Relaxed surfaces of Au2Sn3S4 (R-3m)

Miller indices refer to the conventional cell with roughly a = 8.2 Å, c = 10.6 Å. A slab's termination, or an adsorbate's site, needn't be the most stable one. Unless it was free, the lattice is the bulk crystal's, which may come from another functional.

A (02-21) slab (6 Au, 12 S and 9 Sn atoms), relaxed in r2SCAN+rVV10 with the first 13 atoms held:
27
Lattice="8.3689 0 0 -4.1845 7.312 0 0 0 24.541" pbc="T T F"
S 2.092 1.229 10.56
S 6.277 1.229 10.56
S 0 4.885 10.56
S 4.184 4.885 10.56
Au 4.184 1.167 11.818
Sn 0 2.459 12.271
Sn -2.092 6.115 12.271
Sn 2.092 6.115 12.271
Au 4.184 3.75 12.723
S 0 0.032 13.981
S 4.184 0.032 13.981
S -2.092 3.688 13.981
S 2.092 3.688 13.981
S 1.032 0.256 7.121
S 4.135 2.431 7.565
Sn 3.41 0.14 8.467
Sn 6.29 3.188 8.618
Au 5.054 5.74 8.567
Au 7.783 0.838 8.721
Sn 2.208 3.573 9.136
Sn 1.98 1.444 15.462
Au -0.623 3.447 15.707
Sn 3.876 5.356 15.663
Au 1.469 7.223 15.745
S 0.837 3.001 17.473
S 2.889 6.962 17.567
Sn 6.886 2.138 17.996

A (02-21) slab (6 Au, 12 S and 9 Sn atoms), relaxed in r2SCAN+rVV10 with the first 9 atoms held:
27
Lattice="8.3689 0 0 -4.1845 7.312 0 0 0 25.7992" pbc="T T F"
S 0 0.032 11.818
S 4.184 0.032 11.818
S -2.092 3.688 11.818
S 2.092 3.688 11.818
Au 0 3.626 13.077
Sn 2.092 1.261 13.529
Sn 6.277 1.261 13.529
Sn 4.184 4.917 13.529
Au 0 6.209 13.981
Au 0 0.463 7.766
Au 4.184 0.996 8.372
S 1.976 1.188 8.641
S 6.393 1.188 8.641
Sn -2.088 6.395 10.257
Sn 2.088 6.395 10.257
Sn 0 2.559 10.366
Au 4.184 2.525 11.356
S 4.184 2.587 14.834
S 0 2.093 15.056
S -1.806 5.926 15.701
S 1.806 5.926 15.701
Au 4.184 6.277 15.919
Sn 2.155 3.678 17.241
Sn 6.214 3.678 17.241
Sn 0 6.881 17.466
S 4.184 4.987 18.238
S 0 4.666 18.591

A (10-14) slab (10 Au, 20 S and 15 Sn atoms), relaxed in r2SCAN+rVV10 with the first 12 atoms held:
45
Lattice="8.3689 0 0 0 10.2612 0 0 0 26.4664" pbc="T T F"
S 0 1.741 12.015
S 4.184 1.741 12.015
Sn 4.184 6.871 12.015
Sn 2.092 3.458 13.233
Sn 6.277 3.458 13.233
S 2.092 8.589 13.233
S 6.277 8.589 13.233
Au 4.184 9.847 13.163
Au 0 7.331 13.303
Sn 0 0.046 14.452
S 0 5.176 14.452
S 4.184 5.176 14.452
Sn 4.184 9.768 7.198
S 4.184 5.066 7.313
Au 0 1.106 8.037
Au 4.184 2.857 8.04
S 2.395 1.087 8.188
S 5.974 1.087 8.188
Sn 2.264 6.371 8.387
Sn 6.105 6.371 8.387
S 4.184 8.026 9.332
S 0 8.856 9.581
Sn 0 3.328 9.83
Au 0 6.74 10.574
S 1.948 4.985 10.729
S 6.421 4.985 10.729
Au 4.184 3.856 10.757
Sn 1.958 10.166 10.836
Sn 6.411 10.166 10.836
Au 4.184 1.646 15.25
S 1.887 1.559 15.846
S 6.482 1.559 15.846
Sn 1.949 6.89 15.812
Sn 6.42 6.89 15.812
Au 0 3.199 15.909
S 0 8.612 16.553
S 4.184 9.243 16.998
Sn 4.184 3.786 17.184
Au 4.184 7.074 17.872
Au 0 5.311 17.951
Sn 2.296 0.34 18.203
Sn 6.073 0.34 18.203
S 2.325 5.338 18.287
S 6.044 5.338 18.287
S 4.184 1.916 19.035

A (01-11) slab (24 Au, 48 S and 36 Sn atoms), relaxed in r2SCAN+rVV10 with the first 46 atoms held:
108
Lattice="13.3117 0 0 5.2614 15.8894 0 0 0 26.1544" pbc="T T F"
Au 3.747 3.167 11.098
Au 6.378 11.112 11.098
Sn 5.367 0.427 11.303
S 12.023 0.427 11.303
Sn 6.682 4.399 11.303
S 13.338 4.399 11.303
Sn 7.998 8.372 11.303
S 14.653 8.372 11.303
Sn 9.313 12.344 11.303
S 15.969 12.344 11.303
Au 9.617 5.631 11.508
Au 12.248 13.576 11.508
S 2.71 1.307 12.293
Sn 9.366 1.307 12.293
S 4.025 5.279 12.293
S 5.341 9.251 12.293
Sn 11.996 9.251 12.293
S 6.656 13.224 12.293
Au 11.745 4.927 13.077
Au 14.376 12.871 13.077
S 6.709 2.187 13.282
Sn 13.364 2.187 13.282
S 8.024 6.159 13.282
Sn 14.68 6.159 13.282
S 9.339 10.131 13.282
Sn 15.995 10.131 13.282
S 10.655 14.104 13.282
Sn 17.311 14.104 13.282
Au 4.303 7.391 13.487
Au 6.934 15.336 13.487
Sn 4.051 3.066 14.272
S 10.707 3.066 14.272
S 12.023 7.039 14.272
Sn 6.682 11.011 14.272
S 13.338 11.011 14.272
S 14.653 14.983 14.272
Au 6.431 6.686 15.056
Au 9.061 14.631 15.056
S 1.394 3.946 15.261
Sn 8.05 3.946 15.261
S 2.71 7.919 15.261
Sn 9.366 7.919 15.261
S 4.025 11.891 15.261
Sn 10.681 11.891 15.261
S 5.341 15.863 15.261
Sn 11.996 15.863 15.261
Au 8.22 10.734 6.136
Sn 2.916 0.997 7.087
Au 10.206 9.363 7.092
S 13.937 2.144 7.207
Sn 4.565 4.974 7.297
S 12.354 8.655 7.492
Sn 7.416 13.065 7.475
S 10.958 4.743 7.604
Au 5.347 15.842 7.64
S 10.598 0.487 7.945
S 14.667 12.797 7.916
S 2.586 6.468 8.013
Sn 8.413 3.935 8.09
Sn 7.447 8.999 8.169
S 4.831 9.447 8.207
S 5.006 13.689 8.542
Au 8.446 1.249 8.564
Sn 12.364 13.511 8.55
S 3.802 2.891 8.717
Sn 12.094 6.567 8.821
S 8.735 14.823 8.847
Au 6.068 2.139 8.947
S 6.234 5.966 9.048
Sn 11.969 2.677 9.173
Sn 14.185 10.121 9.214
S 7.9 11.292 9.253
Sn 15.886 14.341 9.482
Au 14.49 5.517 9.615
Au 3.795 10.872 9.773
Sn 4.087 7.52 9.892
S 12.013 11.337 10.31
S 13.579 15.238 10.358
Sn 6.408 15.278 10.351
S 9.267 3.518 10.518
S 10.601 7.631 10.56
Au 11.111 0.78 14.868
Au 12.409 9.76 16.073
Sn 14.48 12.79 16.516
Sn 3.129 5.446 16.682
S 8.257 11.503 16.712
S 8.03 1.889 16.846
Sn 12.171 6.027 16.77
S 9.295 5.562 16.857
Au 7.398 9.321 16.977
Sn 3.776 9.75 17.047
Sn 0.743 2.056 17.114
S 11.778 13.415 17.134
Sn 5.021 13.727 17.061
S 8.302 15.055 17.181
S 6.071 7.371 17.265
S 11.107 8.393 17.387
Au 3.564 1.397 17.643
Au 6.113 3 17.598
Au 11.196 0.64 17.798
S 11.861 2.849 17.773
Au 14.573 8.61 17.951
S 16.085 14.262 18.082
S 14.548 6.3 18.152
S 15.076 10.868 18.211
S 4.029 3.538 18.441
Sn 7.395 5.455 18.501
Sn 9.555 13.15 18.461

A (10-11) slab (12 Au, 24 S and 18 Sn atoms), relaxed in r2SCAN+rVV10 with the first 28 atoms held:
54
Lattice="8.3689 0 0 0 8.4246 0 0 0 32.0916" pbc="T T F"
Au 4.184 3.203 12.293
Au 0 7.415 12.293
Sn 4.184 0.111 13.077
S 2.092 2.217 13.077
S 6.277 2.217 13.077
Sn 0 4.323 13.077
S 2.092 6.43 13.077
S 6.277 6.43 13.077
Au 0 1.232 13.862
Au 4.184 5.444 13.862
S 0 0.139 16.046
S 4.184 0.139 16.046
Sn 2.092 2.245 16.046
Sn 6.277 2.245 16.046
S 0 4.351 16.046
S 4.184 4.351 16.046
Sn 2.092 6.457 16.046
Sn 6.277 6.457 16.046
Au 4.184 3.258 18.23
Au 0 7.47 18.23
Sn 4.184 0.167 19.014
S 2.092 2.273 19.014
S 6.277 2.273 19.014
Sn 0 4.379 19.014
S 2.092 6.485 19.014
S 6.277 6.485 19.014
Au 0 1.287 19.799
Au 4.184 5.5 19.799
S 3.959 6.798 6.473
S 6.245 1.518 7.363
Sn 3.906 0.525 7.709
Au 4.39 5.412 8.198
Au 7.854 0.272 8.463
Sn 6.57 2.191 10.084
Sn 6.511 6.502 10.111
Sn 2.237 2.316 10.247
S 0.21 3.871 10.231
S 5.038 4.339 10.197
S 1.005 8.388 10.205
Sn 2.522 6.206 10.305
S 4.427 8.072 10.33
Sn 6.422 2.174 21.845
S 0.243 4.842 21.762
Sn 6.706 6.709 21.787
S 0.853 0.151 21.895
S 4.395 0.619 21.86
S 5.189 4.526 21.887
Sn 2.386 2.299 22.008
Sn 2.327 6.412 21.981
Au 3.67 4.218 23.629
Au 0.206 7.503 23.894
Sn 8.091 3.964 24.383
S 2.061 2.972 24.729
S 8.143 6.117 25.618

A (01-12) slab (6 Au, 12 S and 9 Sn atoms), relaxed in r2SCAN+rVV10 with the first 13 atoms held:
27
Lattice="5.9375 0 0 0 8.3689 0 0 0 26.9164" pbc="T T F"
Sn 2.949 2.092 11.352
S 5.918 2.092 11.352
Sn 2.949 6.277 11.352
S 5.918 6.277 11.352
Au 0.756 4.184 12.345
S 2.929 0 13.458
Sn 5.898 0 13.458
S 2.929 4.184 13.458
Au 5.103 4.184 14.572
Sn 2.91 2.092 15.564
S 5.878 2.092 15.564
Sn 2.91 6.277 15.564
S 5.878 6.277 15.564
Sn 2.119 4.647 7.466
Au 0.938 8.347 7.921
S 4.863 1.126 8.009
S 2.643 6.905 8.304
Sn 5.783 3.194 9.062
S 3.46 4.058 9.585
Au 4.94 7.838 9.827
Au 0.918 7.838 17.089
S 2.399 4.058 17.331
Sn 0.076 3.194 17.855
S 3.216 6.905 18.612
S 0.995 1.126 18.907
Au 4.92 8.347 18.996
Sn 3.74 4.647 19.45
